Relaxed surfaces of BaLa2NiO5 (P-421m)

Miller indices refer to the conventional cell with roughly a = 5.5 Å, c = 18.2 Å. A slab's termination, or an adsorbate's site, needn't be the most stable one. Unless it was free, the lattice is the bulk crystal's, which may come from another functional.

A (001) slab (4 Ba, 8 La, 4 Ni and 20 O atoms), relaxed in r2SCAN+U:
36
Lattice="5.5287 0 0 0 5.5287 0 0 0 31.0945" pbc="T T F"
Ba 4.152 1.385 7.925
Ba 1.377 4.139 7.925
O 1.442 1.321 8.302
O 4.088 4.204 8.302
O 4.327 1.561 10.274
O 1.202 3.964 10.274
La 1.329 1.434 10.72
La 4.2 4.092 10.72
O 2.766 5.526 12.196
O 0.001 0 12.431
Ni 4.145 1.379 12.436
O 2.763 2.762 12.431
Ni 1.384 4.147 12.436
O 5.527 2.765 12.649
La 1.435 1.329 14.131
La 4.093 4.199 14.131
O 3.941 1.177 14.65
O 1.587 4.351 14.65
O 1.176 1.588 16.445
O 4.352 3.942 16.445
La 4.199 1.436 16.963
La 1.328 4.094 16.963
O 2.763 5.528 18.445
O 5.527 0.003 18.664
Ni 1.38 1.385 18.659
O 2.766 2.764 18.663
Ni 4.148 4.146 18.659
O 0.002 2.767 18.899
La 4.094 1.331 20.375
La 1.436 4.201 20.375
O 1.563 1.204 20.821
O 3.966 4.329 20.821
O 4.206 1.443 22.793
O 1.323 4.089 22.792
Ba 1.387 1.38 23.169
Ba 4.141 4.155 23.169

A (100) slab (8 Ba, 16 La, 8 Ni and 40 O atoms), relaxed in r2SCAN+U with the first 32 atoms held:
72
Lattice="5.5287 0 0 0 18.1141 0 0 0 26.8575" pbc="T T F"
O 1.165 8.161 11.83
O 4.36 14.311 11.833
O 4.21 1.712 11.984
Ni 1.381 5.94 12.045
La 4.201 7.643 11.992
Ni 4.145 12.174 12.048
La 1.318 13.888 11.982
Ba 4.151 16.704 12.042
Ba 1.387 1.41 12.051
La 4.082 4.226 12.111
La 1.437 10.471 12.101
O 1.445 16.402 12.11
O 1.596 3.804 12.26
O 3.93 9.954 12.264
O 0 5.935 13.429
O 2.764 6.187 13.429
O 0 12.179 13.429
O 2.764 12.443 13.429
O 3.933 3.804 14.597
O 1.599 9.954 14.594
La 1.446 4.226 14.747
O 4.084 16.402 14.748
Ba 4.142 1.41 14.806
Ni 4.148 5.94 14.812
La 4.092 10.471 14.756
Ni 1.383 12.174 14.81
Ba 1.377 16.704 14.816
O 1.319 1.712 14.874
La 1.328 7.643 14.866
La 4.211 13.888 14.875
O 4.364 8.161 15.028
O 1.168 14.311 15.025
O 0.572 5.816 8.213
O 4.943 12.19 8.191
Ni 4.328 5.853 9.247
Ni 1.193 12.129 9.229
Ba 4.152 1.433 9.272
O 1.623 10.066 9.278
Ba 1.397 16.723 9.293
O 3.895 3.84 9.383
La 1.286 7.714 9.382
La 4.085 10.454 9.368
La 4.228 13.994 9.426
O 4.062 16.493 9.421
O 1.29 1.615 9.496
La 1.427 4.152 9.451
O 4.403 8.081 9.541
O 1.163 14.281 9.543
O 2.704 6.026 10.481
O 2.812 12.248 10.487
O 5.445 5.705 10.808
O 0.073 11.932 10.791
O 2.675 5.986 16.05
O 2.859 12.208 16.052
O 5.457 5.765 16.38
O 0.071 11.995 16.389
O 4.169 1.587 17.374
O 1.606 3.798 17.357
La 4.016 4.127 17.411
La 4.189 7.674 17.45
O 1.237 8.031 17.396
La 1.348 13.969 17.422
O 4.302 14.248 17.37
O 1.489 16.471 17.424
O 3.888 10.021 17.45
La 1.508 10.423 17.501
Ba 1.352 1.397 17.556
Ni 1.559 5.883 17.609
Ni 3.971 12.155 17.621
Ba 4.126 16.693 17.59
O 3.341 5.881 18.65
O 2.199 12.259 18.669

A (211) slab (20 Ba, 40 La, 20 Ni and 100 O atoms), relaxed in r2SCAN+U with the first 67 atoms held:
180
Lattice="12.3626 0 0 -4.945 18.282 0 0 0 28.0811" pbc="T T F"
Ni -1.854 13.651 11.808
O -1.95 15.806 11.805
O 6.828 3.106 11.916
Ba 0.612 2.818 12.039
O 8.654 7.385 12.041
O 2.473 7.124 12.077
La 4.4 11.967 12.065
O 4.036 9.661 12.257
Ba 6.802 0.023 12.416
O 0 13.74 12.422
O 6.181 14.001 12.386
O -4.411 18.003 12.435
La -1.879 9.171 12.496
O 1.95 15.896 12.462
Ni 4.325 7.473 12.653
La 10.537 5.764 12.8
La 8.122 15.519 12.832
O 4.614 5.37 13.037
Ni 1.854 13.818 13.037
O 6.181 7.802 13.232
La 7.962 12.128 13.241
Ba 4.333 2.986 13.268
O 10.48 3.296 13.309
O 0 7.552 13.266
La 1.879 9.318 13.575
O 1.757 11.657 13.624
O 3.709 13.907 13.647
Ba 10.506 0.192 13.653
O 8.327 9.854 13.674
O -2.473 13.657 13.681
O -0.534 18.178 13.716
Ni 8.037 7.641 13.879
La -0.704 15.679 14
O 7.749 5.511 14.072
La 1.826 5.955 14.195
O 5.66 11.745 14.272
Ni 5.564 13.985 14.258
O 5.468 16.141 14.255
O 1.883 3.44 14.366
Ba 8.029 3.152 14.489
O 9.89 7.458 14.527
O 3.709 7.719 14.491
La -0.545 12.301 14.514
O -0.909 9.995 14.707
O 1.236 14.335 14.836
O 7.951 0.056 14.885
Ba 1.856 0.358 14.866
La 5.539 9.505 14.945
O 7.418 14.074 14.872
O -2.995 16.23 14.912
Ni -0.62 7.808 15.103
La 5.592 6.099 15.249
La 3.177 15.854 15.282
O -0.331 5.704 15.487
Ni -3.091 14.153 15.486
Ba -0.612 3.32 15.718
O 7.418 7.886 15.716
O 1.236 8.136 15.682
La 3.017 12.462 15.691
O 5.535 3.63 15.759
La 9.296 9.652 16.025
Ba 5.561 0.527 16.103
O 3.382 10.189 16.124
O -3.188 11.991 16.074
O 4.945 13.991 16.131
O -1.236 14.241 16.097
O 11.829 0.23 16.166
O 10.283 6.651 8.296
Ni -0.414 12.766 8.306
La 8.104 5.153 8.424
Ba 1.668 2.163 8.482
O 3.721 7.177 8.496
O 1.587 4.492 8.588
O 7.981 2.887 8.678
La 5.613 11.558 8.723
O 7.677 12.943 8.665
O -0.848 11.017 8.754
O 1.173 13.443 8.83
Ba 2.939 17.741 8.844
Ni 5.568 7.135 8.98
La -0.832 8.611 8.953
O 5.585 9.38 9.125
O -3.274 17.443 9.098
O 5.729 4.977 9.287
La -3.414 15.157 9.287
La -0.461 5.197 9.372
O 1.018 7.264 9.407
Ni 3.036 13.358 9.379
O 7.438 7.048 9.539
O 3.298 11.247 9.534
O 2.955 15.468 9.506
Ba 5.632 2.588 9.619
O -1.461 13.762 9.57
O -0.508 2.591 9.711
La -3.029 11.633 9.791
La 3.089 5.599 9.922
La 3.215 8.935 9.979
O 4.916 13.39 9.981
O 0.797 17.662 10.049
O 9.356 9.339 10.112
Ba 6.822 18.044 10.088
Ni 9.299 7.183 10.155
O 6.98 15.624 10.38
O 9.297 5.052 10.485
Ni 6.809 13.567 10.533
La 0.742 15.241 10.451
O 3.084 2.567 10.666
Ba 9.341 2.581 10.779
O 5.044 7.254 10.851
O -1.267 7.351 10.902
La 0.659 11.759 10.895
O 6.745 11.38 10.998
La 6.882 8.946 11.119
O 4.298 17.872 11.11
Ba -1.743 18.16 11.084
O 8.65 13.552 11.248
O 0.794 9.535 11.268
O 2.486 13.316 11.251
Ni 0.646 7.32 11.402
La 4.303 15.358 11.506
O 0.29 5.198 11.659
La 6.719 5.61 11.748
O -1.698 11.506 11.871
Ni 3.063 7.949 16.38
La 6.801 16.011 16.43
O 2.894 5.905 16.563
La 9.197 6.283 16.677
O 0.679 12.074 16.746
Ni 0.607 14.346 16.731
O 0.629 16.445 16.65
O 4.94 7.956 16.915
O -1.253 8.095 16.912
Ba 3.013 3.473 17.036
O 9.323 3.75 16.959
La 6.844 12.664 16.999
O 2.513 14.4 17.237
Ba 9.211 0.77 17.332
La 0.402 9.883 17.329
O 6.706 10.264 17.26
O -3.798 14.537 17.269
O 4.45 16.559 17.533
O 3.08 0.727 17.564
Ni 6.784 8.112 17.598
O 6.742 6.018 17.667
La 0.545 6.352 17.686
Ba 6.783 3.583 18.034
Ni 4.321 14.404 17.993
O 0.411 3.932 18.085
La -1.99 12.764 18.142
O 8.698 8.296 18.166
O 4.106 12.317 18.183
La -1.733 16.101 18.166
O 6.738 0.741 18.413
La 4.256 10.021 18.363
O -1.794 10.371 18.384
Ba 0.55 0.782 18.542
O 10.566 6.093 18.637
O 2.716 7.953 18.6
O 6.191 14.574 18.586
O 0.207 14.307 18.723
La 4.653 6.493 18.808
Ni -1.787 8.176 18.774
La 1.723 16.453 18.763
O 7.795 16.699 18.902
O 4.553 4.207 19.011
O 8.11 12.211 19.013
Ni 8.063 14.649 19.146
La 2.063 13.027 19.212
Ba 10.641 3.848 19.297
O 10.52 0.482 19.443
O 0.049 8.058 19.388
La 7.942 10.059 19.404
O 1.964 10.622 19.354
O 5.926 8.666 19.495
O -2.462 14.548 19.603
O -0.291 17.132 19.628
Ba 4.549 1.176 19.678
La 5.485 16.484 19.72
Ni 1.594 8.876 19.847
O 3.37 15.057 19.832

A (201) slab (16 Ba, 32 La, 16 Ni and 80 O atoms), relaxed in r2SCAN+U with the first 60 atoms held:
144
Lattice="5.5287 0 0 0 36.6476 0 0 0 27.673" pbc="T T F"
O 0 11.206 11.575
O 2.764 11.467 11.615
O 2.764 29.53 11.575
La 1.446 3.145 11.678
La 4.082 21.45 11.805
O 1.596 21.009 11.889
Ni 4.148 4.829 12.001
Ni 1.381 23.153 11.999
O 1.165 25.381 12.12
La 4.201 24.845 12.203
La 1.328 6.504 12.311
O 1.599 8.83 12.391
O 4.364 6.992 12.549
La 4.092 9.317 12.63
La 1.437 27.625 12.738
O 3.93 27.088 12.82
Ni 1.383 10.993 12.939
Ni 4.145 29.316 12.942
La 1.318 31.02 13.135
O 4.36 31.46 13.051
O 0 4.355 13.326
La 4.211 12.676 13.262
O 2.764 4.616 13.365
O 0 22.939 13.365
O 2.764 23.189 13.403
O 1.168 13.072 13.474
O 4.084 15.181 13.516
Ba 1.377 15.47 13.628
O 1.445 33.486 13.64
Ba 4.151 33.795 13.619
O 4.21 0.242 14.033
Ba 4.142 18.259 14.045
Ba 1.387 36.581 14.054
O 1.319 18.547 14.157
O 3.933 20.656 14.199
O 0 10.54 14.27
O 2.764 10.789 14.308
O 0 29.113 14.308
O 2.764 29.373 14.347
La 1.446 21.052 14.411
La 4.082 2.709 14.538
O 1.596 2.268 14.622
Ni 1.381 4.412 14.731
Ni 4.148 22.736 14.734
La 4.201 6.104 14.935
O 1.165 6.64 14.853
La 1.328 24.411 15.043
O 1.599 26.737 15.124
O 4.364 24.899 15.282
La 4.092 27.224 15.362
La 1.437 8.884 15.47
O 3.93 8.347 15.553
Ni 4.145 10.575 15.674
Ni 1.383 28.899 15.672
O 4.36 12.719 15.784
La 1.318 12.279 15.868
La 4.211 30.583 15.995
O 0 4.199 16.098
O 0 22.262 16.058
O 2.764 22.522 16.098
O 3.335 5.51 8.193
O 2.21 23.738 8.198
Ba 1.35 0.948 8.526
Ba 4.183 19.201 8.599
O 4.239 1.224 8.77
O 1.349 19.483 8.883
O 0.641 11.614 9.085
O 3.999 21.461 9.145
O 3.366 29.998 9.061
O 1.546 3.217 9.176
La 4.07 3.518 9.173
Ni 1.559 5.366 9.226
La 1.481 21.791 9.192
Ni 3.968 23.557 9.226
La 4.195 7.001 9.625
O 1.127 7.379 9.611
La 1.355 25.287 9.644
O 4.245 25.64 9.771
O 1.617 27.616 9.946
La 1.418 9.687 10.049
La 4.036 27.999 9.984
O 3.944 9.358 10.09
Ni 1.561 29.71 10.104
Ni 4.302 11.496 10.155
O 5.492 5.048 10.49
O 0.049 23.277 10.459
La 1.288 13.151 10.618
O 4.31 13.479 10.604
La 4.169 31.448 10.604
O 1.254 31.746 10.699
O 2.69 5.252 10.791
O 2.859 23.374 10.787
Ba 4.125 15.82 10.947
Ba 1.388 34.132 10.954
O 1.378 15.585 11.083
O 4.032 33.938 11.061
Ba 4.13 0.278 11.169
O 1.334 0.627 11.155
Ba 1.396 18.56 11.249
O 4.195 18.913 11.204
O 5.506 29.385 11.378
O 3.894 2.754 11.551
O 1.133 30.978 16.119
O 2.743 4.341 16.292
Ba 4.154 15.157 16.429
O 1.425 14.798 16.482
O 4.101 33.111 16.517
Ba 1.367 33.453 16.501
O 4.258 18.162 16.593
O 1.268 36.435 16.61
Ba 4.153 36.237 16.717
Ba 1.375 17.929 16.75
O 2.669 10.582 16.921
O 5.457 28.484 16.882
O 4.018 1.979 16.972
La 1.408 2.269 17.067
La 4.085 20.576 17.083
O 5.482 10.241 17.181
O 1.633 20.273 17.176
O 2.734 28.681 17.18
Ni 1.207 22.235 17.529
O 1.183 24.409 17.543
Ni 4.327 4.009 17.573
La 4.218 24.045 17.609
La 1.274 5.712 17.682
O 4.38 6.093 17.751
O 1.589 8.068 17.847
La 4.052 8.423 18.035
La 1.442 26.742 18.049
O 3.928 26.358 18.071
Ni 1.559 10.191 18.451
La 4.171 11.919 18.489
Ni 4.333 28.366 18.451
La 1.312 30.219 18.498
O 4.309 30.518 18.495
O 0.61 3.714 18.611
O 1.176 12.222 18.61
O 4.895 22.075 18.582
O 4.002 14.223 18.782
O 1.476 32.513 18.902
Ba 1.393 14.497 19.097
Ba 4.118 32.786 19.146
O 3.306 10.046 19.488
O 0.583 28.235 19.482

A (101) slab (8 Ba, 16 La, 8 Ni and 40 O atoms), relaxed in r2SCAN+U with the first 33 atoms held:
72
Lattice="5.5287 0 0 0 18.939 0 0 0 28.2792" pbc="T T F"
Ni 1.381 4.471 11.87
O 1.168 13.221 11.875
O 4.084 15.303 12.221
La 4.201 6.115 12.316
O 1.165 6.658 12.312
O 0 10.601 12.297
O 2.764 10.842 12.37
Ba 1.377 15.572 12.374
O 0 4.062 13.191
La 1.437 8.789 13.246
Ba 4.142 18.271 13.188
O 2.764 4.303 13.265
O 3.93 8.246 13.25
O 1.319 18.541 13.341
O 3.933 1.683 13.687
Ni 4.145 10.433 13.692
La 1.446 2.044 13.953
La 1.318 12.091 14.13
O 4.36 12.539 14.11
Ni 4.148 3.663 14.516
O 0 10.035 15.014
O 1.445 14.459 14.985
Ba 4.151 14.768 15.009
La 1.328 5.276 15.064
O 2.764 10.287 15.091
O 4.364 5.724 15.371
O 1.599 7.566 15.479
O 0 3.003 15.758
O 2.764 3.255 15.835
La 4.092 8.014 15.785
Ba 1.387 17.462 15.841
O 4.21 17.77 15.864
Ni 1.383 9.627 16.334
Ba 4.156 1.009 7.993
O 0.532 5.555 8.167
O 1.247 1.261 8.317
O 3.942 3.241 8.723
La 1.404 3.557 8.878
Ni 4.325 5.247 9.17
La 1.28 6.966 9.833
O 4.916 11.611 9.95
O 4.392 7.288 10.107
O 2.709 5.041 10.393
O 1.63 9.28 10.375
Ba 1.389 0.118 10.519
O 4.207 0.548 10.574
O 5.441 4.653 10.623
La 4.066 9.576 10.601
Ni 1.199 11.213 10.948
O 1.568 2.401 11.354
La 4.077 2.797 11.384
La 4.223 12.914 11.681
O 1.565 0.834 16.412
La 4.061 1.173 16.506
La 4.214 11.261 16.872
O 1.181 11.639 17.055
Ni 1.547 2.749 17.195
La 4.196 4.524 17.543
O 2.852 9.292 17.538
O 1.195 4.846 17.589
O 4.09 13.538 17.599
Ba 1.37 13.951 17.708
O 0.066 8.966 17.777
O 3.397 2.471 18.239
O 3.874 6.764 18.213
La 1.505 7.132 18.388
Ni 3.97 8.752 19.01
La 1.363 10.528 19.319
O 4.309 10.82 19.404
O 2.21 8.506 20.043
O 1.528 12.789 19.957
Ba 4.128 13.052 20.213

A (211) slab (20 Ba, 40 La, 20 Ni and 100 O atoms, net moment 2 μB), relaxed in r2SCAN+U with the first 69 atoms held:
180
Lattice="12.3626 0 0 -4.945 18.282 0 0 0 28.4547" pbc="T T F"
Ba 6.802 0.023 11.975
O 0 13.74 11.98
O -4.411 18.003 11.994
La -1.879 9.171 12.054
Ni 4.325 7.473 12.211
La 10.537 5.764 12.358
La 8.122 15.519 12.39
O 4.614 5.37 12.595
Ni 1.854 13.818 12.595
Ba 4.333 2.986 12.827
O 0 7.552 12.825
O 6.181 7.802 12.791
La 7.962 12.128 12.8
O 10.48 3.296 12.867
La 1.879 9.318 13.134
Ba 10.506 0.192 13.212
O 8.327 9.854 13.233
O 1.757 11.657 13.182
O -2.473 13.657 13.239
O 3.709 13.907 13.205
O -0.534 18.178 13.275
Ni 8.037 7.641 13.437
O 7.749 5.511 13.631
La -0.704 15.679 13.558
La 1.826 5.955 13.754
O 5.66 11.745 13.83
Ni 5.564 13.985 13.817
O 5.468 16.141 13.814
O 1.883 3.44 13.925
Ba 8.029 3.152 14.047
O 3.709 7.719 14.05
O 9.89 7.458 14.086
La -0.545 12.301 14.073
O -0.909 9.995 14.265
O 7.951 0.056 14.444
Ba 1.856 0.358 14.424
O 7.418 14.074 14.43
O 1.236 14.335 14.395
La 5.539 9.505 14.504
O -2.995 16.23 14.47
Ni -0.62 7.808 14.661
La 5.592 6.099 14.808
La 3.177 15.854 14.84
O -0.331 5.704 15.045
Ni -3.091 14.153 15.045
O 1.236 8.136 15.241
La 3.017 12.462 15.249
Ba -0.612 3.32 15.276
O 5.535 3.63 15.317
O 7.418 7.886 15.275
La 9.296 9.652 15.584
O -3.188 11.991 15.632
O 11.829 0.23 15.724
Ba 5.561 0.527 15.662
O 3.382 10.189 15.682
O 4.945 13.991 15.689
O -1.236 14.241 15.655
Ni 3.092 7.975 15.887
La 6.713 16.013 16.008
O 2.804 5.846 16.081
La 9.243 6.289 16.204
O 0.715 12.08 16.28
Ni 0.619 14.319 16.267
O 0.523 16.475 16.263
O 9.3 3.775 16.375
Ba 3.084 3.487 16.497
O 4.945 7.792 16.535
O -1.236 8.054 16.5
La 6.873 12.636 16.523
O 7.658 12.743 8.224
La 5.587 11.437 8.3
Ba 2.826 17.505 8.336
Ni 5.628 7.014 8.61
O 5.413 9.184 8.556
O -3.161 17.21 8.696
O 5.107 5.126 8.811
O 2.624 15.161 8.814
Ni 3.068 13.268 8.937
La -3.224 15.055 8.939
Ba 5.406 2.798 9.006
O 3.203 11.276 8.977
La -0.511 5.341 9.131
O 1.649 6.79 9.064
La -3.015 11.584 9.319
O -1.072 13.292 9.301
O -0.626 3.076 9.447
O 7.37 7.014 9.36
O 4.898 13.417 9.515
Ba 6.95 17.995 9.492
La 3.08 8.922 9.65
O 0.694 17.547 9.701
Ni 9.252 7.232 9.784
O 9.059 9.456 9.885
O 7.116 15.563 9.941
O 9.592 5.138 10.125
Ni 6.812 13.498 10.054
La 0.603 15.216 10.097
La 3.143 5.426 10.196
Ba 9.385 2.752 10.26
O -1.212 7.306 10.28
O 4.771 7.267 10.314
O 3.273 2.93 10.478
O 6.578 11.341 10.505
La 0.587 11.758 10.527
O 4.33 17.636 10.548
Ba -1.762 18.202 10.523
La 6.828 8.951 10.72
O 2.386 13.278 10.746
O 0.954 9.544 10.821
O 8.669 13.383 10.772
Ni 0.67 7.372 10.906
La 4.304 15.314 11.07
O -1.936 15.678 11.094
O 6.793 3.156 11.235
O 0.507 5.214 11.227
La 6.836 5.594 11.276
Ni -1.817 13.556 11.327
O -1.635 11.445 11.473
Ba 0.712 2.754 11.567
O 8.711 7.308 11.638
O 2.461 7.265 11.685
La 4.381 11.984 11.707
O 4.037 9.696 11.794
O 6.186 13.889 11.914
O 1.951 15.854 11.997
O 6.563 10.283 16.779
O 2.482 14.461 16.838
O -3.73 14.612 16.816
La 0.59 9.817 16.893
Ba 9.05 0.754 16.978
O 4.506 16.595 16.951
O 3.082 0.46 17.07
Ni 6.787 8.12 17.164
La 0.605 6.423 17.402
La -1.842 16.186 17.38
O 7.075 6.064 17.476
O 8.704 8.406 17.615
Ni 4.299 14.347 17.59
O 2.401 8.33 17.655
La -1.93 12.806 17.729
O 0.602 3.889 17.925
O 3.959 12.291 17.851
Ba 0.487 0.794 18.048
Ba 6.662 3.683 18.021
O 6.575 0.567 18.109
La 4.208 10.053 18.075
O -1.668 10.459 18.056
O -0.005 14.404 18.065
O 6.215 14.546 18.076
O 10.298 6.18 18.408
Ni -1.843 8.316 18.398
O 7.8 16.695 18.402
La 1.699 16.269 18.494
O 8.152 12.388 18.568
La 4.297 6.767 18.654
Ni 8.074 14.596 18.683
Ba 10.318 3.719 18.937
O 4.163 4.057 18.851
O 10.509 0.556 18.96
O 0.016 8.371 19.037
La 1.823 12.971 18.993
La 8.011 10.156 19.103
O 6.409 8.362 19.165
O 1.537 10.635 19.158
O -2.405 14.702 19.195
Ba 4.479 0.816 19.312
O 3.648 15.227 19.338
La 5.53 16.485 19.286
O 2.032 6.304 19.43
O -0.559 16.7 19.413
Ni 1.903 8.427 19.534
La 8.25 6.748 19.582
O 8.184 4.547 19.857
O 3.77 8.575 19.903
Ni -0.643 14.679 19.866
O -0.619 12.634 19.972
Ba 2.03 4.133 20.053
O 9.624 8.964 20.247
La -0.652 10.352 20.191
O 1.1 14.759 20.361
